Relaxed structures from a DFT study of these cases:
- the reaction C2H5O* → C2H4O + H* at a full inhibitor layer of ethanol (bound by EtOH + OH* → C2H5O* + H2O; 3.4 per nm²) on amorphous MoO3 with 4.1 OH per nm² (a model of molybdenum's native oxide)
- the reaction C2H5O* → C2H4 + OH* at a full inhibitor layer of ethanol (bound by EtOH + OH* → C2H5O* + H2O; 3.4 per nm²) on amorphous MoO3 with 4.1 OH per nm² (a model of molybdenum's native oxide)

They can include metastable forms and reference structures, such as a clean host or a free molecule. Learned potentials proposed many of the starting structures, and made any amorphous part.

A slab (C10H26Mo24O75), relaxed in r2SCAN+rVV10 with the first 43 atoms held:
135
Lattice="13 0 0 -6.5 11.2583 0 0 0 30" pbc="T T F"
O -2.151 4.494 6
O -0.95 9.185 7.229
O 8.567 1.091 7.396
Mo -2.117 4.834 7.626
O -1.539 6.527 7.747
O 6.435 5.624 7.984
O 9.152 5.327 8.115
O -0.499 4.087 8.322
O 10.257 3.019 8.43
O 5.813 8.746 8.506
O 2.169 2.164 8.592
O 3.189 4.625 8.637
Mo -1.074 8.255 8.609
O 0.763 7.199 8.722
Mo 8.963 1.84 8.828
O 2.924 8.847 8.979
O 7.749 3.328 9.081
Mo 7.602 5.463 9.164
O -2.623 8.65 9.317
O 4.824 2.537 9.488
Mo 2.947 3.269 9.6
O 0.022 9.267 9.84
O 9.829 0.616 9.915
O -0.38 1.605 9.937
O 7.693 7.056 9.885
Mo 1.635 8.255 9.87
Mo -0.291 3.282 9.985
O -5.095 9.765 10.029
O 7.378 1.193 10.089
Mo 6.277 8.704 10.109
O -2.503 11.09 10.23
Mo 6.331 2.698 10.397
O 1.331 3.843 10.587
O 6.424 4.612 10.554
O -1.199 6.78 10.633
O 5.244 7.024 10.683
O 5.21 9.742 10.908
Mo -3.538 9.984 10.949
O 9.081 5.018 10.977
O -1.529 3.874 11.064
O 2.178 7.141 11.236
O 3.85 4.557 11.278
O 2.118 9.838 11.312
O 3.029 2.061 11.464
Mo 9.029 0.247 11.628
O 9.086 2.451 11.695
Mo 4.9 5.77 11.887
O -2.737 8.568 11.975
O 5.973 2.458 12.058
Mo 9.685 4.039 12.276
Mo -1.51 7.224 12.26
O -4.075 10.907 12.348
O 6.983 8.276 12.429
O 10.322 0.182 12.678
O 0.15 7.767 12.734
O 7.551 0.532 12.862
O -2.103 5.71 12.933
Mo 2.765 1.706 13.149
O 0.869 1.997 13.12
O 6.146 5.155 13.088
O 3.925 6.661 13.084
Mo 1.973 7.194 13.224
O 11.071 3.024 13.522
O 4.589 0.748 13.572
O 8.607 4.389 13.606
O 3.348 3.104 13.879
Mo 6.293 1.231 13.968
O 1.513 5.843 14.132
Mo 7.046 8.388 14.159
O 2.308 8.496 14.243
Mo -0.572 2.173 14.3
O -1.819 7.94 14.407
O 6.563 2.918 14.592
O -4.569 9.292 14.623
H -2.161 10.623 14.813
O 11.932 0.607 14.931
Mo 6.824 4.834 14.865
O 7.305 6.702 14.854
O 5.613 9.185 14.866
O 2.3 0.781 14.991
O 6.569 0.348 15.373
O -0.068 3.1 15.618
O 5.409 4.99 15.741
O -2.349 10.281 15.709
H -1.121 5.625 15.764
H 1.333 9.727 16.029
Mo -2.082 8.27 16.084
O 3.249 10.411 16.103
O 8.059 4.514 16.249
H -2.453 4.624 16.342
Mo -4.189 10.923 16.384
Mo 5.031 10.367 16.474
C -1.823 5.481 16.59
O -2.735 6.621 16.659
O -5.908 10.568 16.66
O -0.571 8.332 16.823
C 2.137 9.768 16.755
H 4.894 2.257 16.931
H 2.452 8.749 16.999
O -3.653 9.041 17.195
O 5.034 9.034 17.499
H 7.98 0.321 17.716
O 11.496 0.509 17.664
O 2.733 0.61 17.717
H 0.156 1.692 17.806
H -0.42 4.46 17.808
H 8.319 7.359 17.8
O 6.666 2.476 17.913
C -1.103 5.305 17.902
C 5.248 2.248 17.967
Mo 7.902 3.83 18.005
C 1.745 10.557 17.981
H -0.513 6.191 18.143
C -4.427 8.339 18.204
H 7.65 8.904 18.345
H 5.12 1.238 18.359
C -0.663 1.348 18.443
H 4.641 4.277 18.374
H 0.87 10.078 18.424
O 9.388 3.191 18.515
H -1.277 2.211 18.712
H -1.807 5.102 18.71
H 2.549 10.574 18.718
H 3.468 3.029 18.817
C 4.53 3.278 18.798
O 7.444 5.078 19.056
H -2.717 7.661 19.319
H -6.042 11.021 19.377
C -3.638 8.223 19.483
C -0.155 0.618 19.664
H 4.905 3.286 19.823
H -3.386 9.209 19.877
H -4.233 7.687 20.224
H 12.018 0.272 20.284
H 0.464 1.295 20.256

A slab (C8H22Mo24O74), relaxed in r2SCAN+rVV10 with the first 43 atoms held:
128
Lattice="13 0 0 -6.5 11.2583 0 0 0 30" pbc="T T F"
O -2.151 4.494 6
O -0.95 9.185 7.229
O 8.567 1.091 7.396
Mo -2.117 4.834 7.626
O -1.539 6.527 7.747
O 6.435 5.624 7.984
O 9.152 5.327 8.115
O -0.499 4.087 8.322
O 10.257 3.019 8.43
O 5.813 8.746 8.506
O 2.169 2.164 8.592
O 3.189 4.625 8.637
Mo -1.074 8.255 8.609
O 0.763 7.199 8.722
Mo 8.963 1.84 8.828
O 2.924 8.847 8.979
O 7.749 3.328 9.081
Mo 7.602 5.463 9.164
O -2.623 8.65 9.317
O 4.824 2.537 9.488
Mo 2.947 3.269 9.6
O 0.022 9.267 9.84
O 9.829 0.616 9.915
O -0.38 1.605 9.937
O 7.693 7.056 9.885
Mo 1.635 8.255 9.87
Mo -0.291 3.282 9.985
O -5.095 9.765 10.029
O 7.378 1.193 10.089
Mo 6.277 8.704 10.109
O -2.503 11.09 10.23
Mo 6.331 2.698 10.397
O 1.331 3.843 10.587
O 6.424 4.612 10.554
O -1.199 6.78 10.633
O 5.244 7.024 10.683
O 5.21 9.742 10.908
Mo -3.538 9.984 10.949
O 9.081 5.018 10.977
O -1.529 3.874 11.064
O 2.178 7.141 11.236
O 3.85 4.557 11.278
O 2.118 9.838 11.312
O 3.046 2.043 11.361
Mo 9.006 0.251 11.631
O 9.081 2.454 11.7
Mo 4.878 5.785 11.902
O -2.749 8.558 11.953
O 5.973 2.431 12.055
Mo 9.696 4.043 12.267
Mo -1.51 7.223 12.273
O -4.093 10.907 12.345
O 7.166 8.298 12.5
O 10.292 0.194 12.696
O 0.148 7.802 12.703
O 0.753 1.895 12.83
O 7.508 0.494 12.884
O -2.075 5.667 12.911
Mo 2.683 1.731 13.02
O 6.145 5.205 13.06
O 3.893 6.674 13.104
Mo 1.97 7.25 13.232
O 11.061 2.927 13.529
O 4.46 0.915 13.571
O 8.639 4.381 13.632
O 3.061 3.185 13.775
Mo 6.209 1.178 13.96
Mo -0.504 2.122 14.182
O 1.474 5.949 14.192
Mo 7.288 8.363 14.22
O 2.299 8.59 14.207
O -1.85 7.902 14.369
O 6.611 2.782 14.607
O -4.264 9.188 14.749
O 1.987 0.832 14.819
Mo 6.836 4.76 14.824
O 7.438 6.7 14.943
O 5.894 9.257 14.93
O 12.118 0.654 15.131
O 0.196 3.209 15.264
H -1.136 5.416 15.33
O 6.3 0.182 15.366
O 5.472 4.941 15.765
H -1.471 10.776 15.94
Mo -2.324 8.18 16.043
H 1.571 9.808 16.019
H -2.228 4.227 16.057
O -2.357 10.296 16.065
O 3.502 10.425 16.124
C -1.697 5.167 16.231
Mo -4.061 11.193 16.25
O 8.123 4.507 16.384
O -2.726 6.197 16.365
Mo 5.272 10.325 16.521
C 2.333 9.915 16.787
O -5.502 10.357 16.874
O -0.996 8.273 17.082
H 0.05 1.906 17.235
H 2.59 8.924 17.177
H -0.028 4.401 17.286
O -4.025 7.938 17.275
H -4.765 8.57 17.329
O 2.817 1.098 17.41
Mo 8.538 5.921 17.415
H 8.191 0.596 17.458
C -0.816 5.133 17.456
O 5.198 8.969 17.516
H -0.348 6.102 17.617
O 11.832 0.362 17.833
H 11.49 2.358 17.93
O 6.866 6.46 17.908
C 1.902 10.869 17.875
C -0.661 1.671 18.03
H 4.855 6.447 18.124
H -1.379 4.857 18.349
H 0.983 10.483 18.322
H 5.68 4.115 18.489
C 5.725 6.247 18.749
H 2.661 10.962 18.653
O 9.199 5.25 18.799
C 5.723 4.843 19.301
C -0.015 1.777 19.391
H 0.837 1.1 19.459
H 0.345 2.796 19.541
H 5.765 7.005 19.535
H 4.84 4.706 19.927
H 6.608 4.653 19.908
H -0.728 1.539 20.181

A slab (C10H26Mo24O75), relaxed in r2SCAN+rVV10 with the first 43 atoms held:
135
Lattice="13 0 0 -6.5 11.2583 0 0 0 30" pbc="T T F"
O -2.151 4.494 6
O -0.95 9.185 7.229
O 8.567 1.091 7.396
Mo -2.117 4.834 7.626
O -1.539 6.527 7.747
O 6.435 5.624 7.984
O 9.152 5.327 8.115
O -0.499 4.087 8.322
O 10.257 3.019 8.43
O 5.813 8.746 8.506
O 2.169 2.164 8.592
O 3.189 4.625 8.637
Mo -1.074 8.255 8.609
O 0.763 7.199 8.722
Mo 8.963 1.84 8.828
O 2.924 8.847 8.979
O 7.749 3.328 9.081
Mo 7.602 5.463 9.164
O -2.623 8.65 9.317
O 4.824 2.537 9.488
Mo 2.947 3.269 9.6
O 0.022 9.267 9.84
O 9.829 0.616 9.915
O -0.38 1.605 9.937
O 7.693 7.056 9.885
Mo 1.635 8.255 9.87
Mo -0.291 3.282 9.985
O -5.095 9.765 10.029
O 7.378 1.193 10.089
Mo 6.277 8.704 10.109
O -2.503 11.09 10.23
Mo 6.331 2.698 10.397
O 1.331 3.843 10.587
O 6.424 4.612 10.554
O -1.199 6.78 10.633
O 5.244 7.024 10.683
O 5.21 9.742 10.908
Mo -3.538 9.984 10.949
O 9.081 5.018 10.977
O -1.529 3.874 11.064
O 2.178 7.141 11.236
O 3.85 4.557 11.278
O 2.118 9.838 11.312
O 3.029 2.061 11.464
Mo 9.028 0.247 11.628
O 9.087 2.451 11.694
Mo 4.901 5.77 11.887
O -2.738 8.568 11.976
O 5.973 2.458 12.058
Mo 9.686 4.039 12.276
Mo -1.51 7.224 12.26
O -4.075 10.908 12.347
O 6.979 8.274 12.431
O 10.322 0.181 12.676
O 0.149 7.766 12.734
O 7.551 0.532 12.863
O -2.103 5.709 12.934
Mo 2.768 1.708 13.15
O 0.873 2.007 13.122
O 6.148 5.156 13.088
O 3.925 6.66 13.084
Mo 1.972 7.188 13.224
O 11.073 3.023 13.523
O 4.59 0.746 13.571
O 8.608 4.39 13.606
O 3.355 3.105 13.879
Mo 6.293 1.231 13.969
O 1.511 5.833 14.124
Mo 7.043 8.386 14.16
O 2.305 8.486 14.249
Mo -0.572 2.167 14.298
O -1.819 7.941 14.407
O 6.562 2.918 14.592
O -4.575 9.298 14.621
H -2.163 10.623 14.813
O 11.937 0.592 14.907
Mo 6.826 4.834 14.865
O 7.312 6.701 14.854
O 5.608 9.175 14.87
O 2.301 0.786 14.991
O 6.569 0.347 15.373
O -0.078 3.078 15.631
O 5.411 4.992 15.74
O -2.353 10.281 15.708
H -1.12 5.623 15.767
H 1.332 9.721 16.032
Mo -2.085 8.269 16.084
O 3.245 10.414 16.089
O 8.06 4.511 16.25
H -2.455 4.623 16.341
Mo -4.193 10.925 16.381
Mo 5.027 10.38 16.461
C -1.825 5.479 16.591
O -2.735 6.62 16.659
O -5.914 10.577 16.653
O -0.575 8.333 16.825
C 2.141 9.769 16.752
H 4.892 2.253 16.929
H 2.462 8.753 16.999
O -3.662 9.039 17.189
O 5.031 9.061 17.504
O 11.49 0.541 17.627
H 7.983 0.324 17.71
O 2.73 0.609 17.716
H -0.429 4.454 17.814
H 8.318 7.35 17.788
H 0.175 1.671 17.86
O 6.663 2.474 17.912
C -1.108 5.302 17.905
C 5.245 2.246 17.965
Mo 7.901 3.826 18.005
C 1.754 10.561 17.977
H -0.515 6.186 18.146
C -4.441 8.334 18.192
H 7.63 8.891 18.32
H 5.117 1.237 18.359
H 4.638 4.277 18.368
H 0.883 10.081 18.427
C -0.671 1.326 18.462
O 9.386 3.185 18.516
H 11.73 2.195 18.747
H -1.815 5.103 18.711
H 2.562 10.585 18.71
H 3.465 3.03 18.814
C 4.527 3.278 18.794
O 7.444 5.073 19.056
H -2.737 7.674 19.326
H -6.112 10.939 19.366
C -3.665 8.228 19.479
C -0.214 0.538 19.668
H 4.903 3.289 19.819
H -3.427 9.217 19.874
H 11.933 0.186 20.249
H -4.263 7.688 20.215
H 0.401 1.178 20.304

A slab (C8H22Mo24O75), relaxed in r2SCAN+rVV10 with the first 43 atoms held:
129
Lattice="13 0 0 -6.5 11.2583 0 0 0 30" pbc="T T F"
O -2.151 4.494 6
O -0.95 9.185 7.229
O 8.567 1.091 7.396
Mo -2.117 4.834 7.626
O -1.539 6.527 7.747
O 6.435 5.624 7.984
O 9.152 5.327 8.115
O -0.499 4.087 8.322
O 10.257 3.019 8.43
O 5.813 8.746 8.506
O 2.169 2.164 8.592
O 3.189 4.625 8.637
Mo -1.074 8.255 8.609
O 0.763 7.199 8.722
Mo 8.963 1.84 8.828
O 2.924 8.847 8.979
O 7.749 3.328 9.081
Mo 7.602 5.463 9.164
O -2.623 8.65 9.317
O 4.824 2.537 9.488
Mo 2.947 3.269 9.6
O 0.022 9.267 9.84
O 9.829 0.616 9.915
O -0.38 1.605 9.937
O 7.693 7.056 9.885
Mo 1.635 8.255 9.87
Mo -0.291 3.282 9.985
O -5.095 9.765 10.029
O 7.378 1.193 10.089
Mo 6.277 8.704 10.109
O -2.503 11.09 10.23
Mo 6.331 2.698 10.397
O 1.331 3.843 10.587
O 6.424 4.612 10.554
O -1.199 6.78 10.633
O 5.244 7.024 10.683
O 5.21 9.742 10.908
Mo -3.538 9.984 10.949
O 9.081 5.018 10.977
O -1.529 3.874 11.064
O 2.178 7.141 11.236
O 3.85 4.557 11.278
O 2.118 9.838 11.312
O 3.026 2.051 11.438
Mo 9.035 0.246 11.622
O 9.081 2.443 11.686
Mo 4.9 5.77 11.885
O -2.741 8.57 11.967
O 5.979 2.456 12.06
Mo 9.673 4.031 12.278
Mo -1.523 7.22 12.262
O -4.089 10.906 12.345
O 6.99 8.3 12.506
O 10.322 0.179 12.678
O 7.545 0.51 12.846
O 0.139 7.735 12.763
O -2.136 5.719 12.936
Mo 2.755 1.705 13.128
O 0.879 2.069 13.099
O 6.147 5.153 13.095
O 3.93 6.658 13.078
Mo 1.951 7.124 13.223
O 4.597 0.689 13.521
O 11.062 3.035 13.515
O 8.58 4.366 13.595
Mo 6.276 1.179 13.944
O 3.413 3.071 13.857
O 1.527 5.697 14.02
Mo 7.059 8.361 14.238
Mo -0.57 2.188 14.283
O 2.278 8.347 14.339
O -1.873 7.982 14.411
O 6.514 2.876 14.605
O -4.515 9.179 14.775
H -2.201 10.619 14.798
O 11.959 0.587 14.852
O 2.298 0.768 14.912
Mo 6.759 4.746 14.858
O 7.295 6.663 14.894
O 5.656 9.184 14.967
O 6.564 0.301 15.349
O -0.092 3.065 15.635
O 5.355 4.969 15.735
O -2.356 10.322 15.716
H 8.867 6.607 15.921
Mo -2.318 8.306 16.054
H 1.358 9.645 16.067
O 3.25 10.404 16.096
O 8.03 4.498 16.218
Mo -4.178 11.069 16.429
O -3.348 6.804 16.467
Mo 5.03 10.484 16.478
O -5.898 10.748 16.703
C 2.162 9.758 16.788
O -0.946 8.093 16.993
H 5.129 2.346 17.134
H 2.516 8.768 17.089
O -3.629 9.325 17.372
O 11.433 0.726 17.53
O 2.758 0.908 17.633
O 5.096 9.25 17.618
H 7.946 0.34 17.652
H 0.183 1.668 17.994
H 7.914 7.983 17.973
C 1.74 10.598 17.969
Mo 7.984 4.094 18.071
C 5.423 2.412 18.187
O 6.844 2.654 18.205
H 4.767 4.455 18.428
C -4.416 8.719 18.425
H 0.875 10.117 18.432
C -0.791 1.482 18.455
H 5.281 1.429 18.638
H -1.308 2.436 18.571
O 9.504 3.649 18.668
H 2.537 10.676 18.71
H 3.586 3.219 18.875
C 4.644 3.482 18.906
O 7.421 5.444 18.923
H -5.027 9.512 18.861
H -2.923 7.284 19.032
C -3.518 8.091 19.46
H 6.32 11.033 19.623
C 12.338 0.743 19.766
H 4.958 3.56 19.948
H -2.849 8.834 19.895
H 11.36 0.582 20.22
H -4.136 7.664 20.251
H -0.055 1.333 20.454
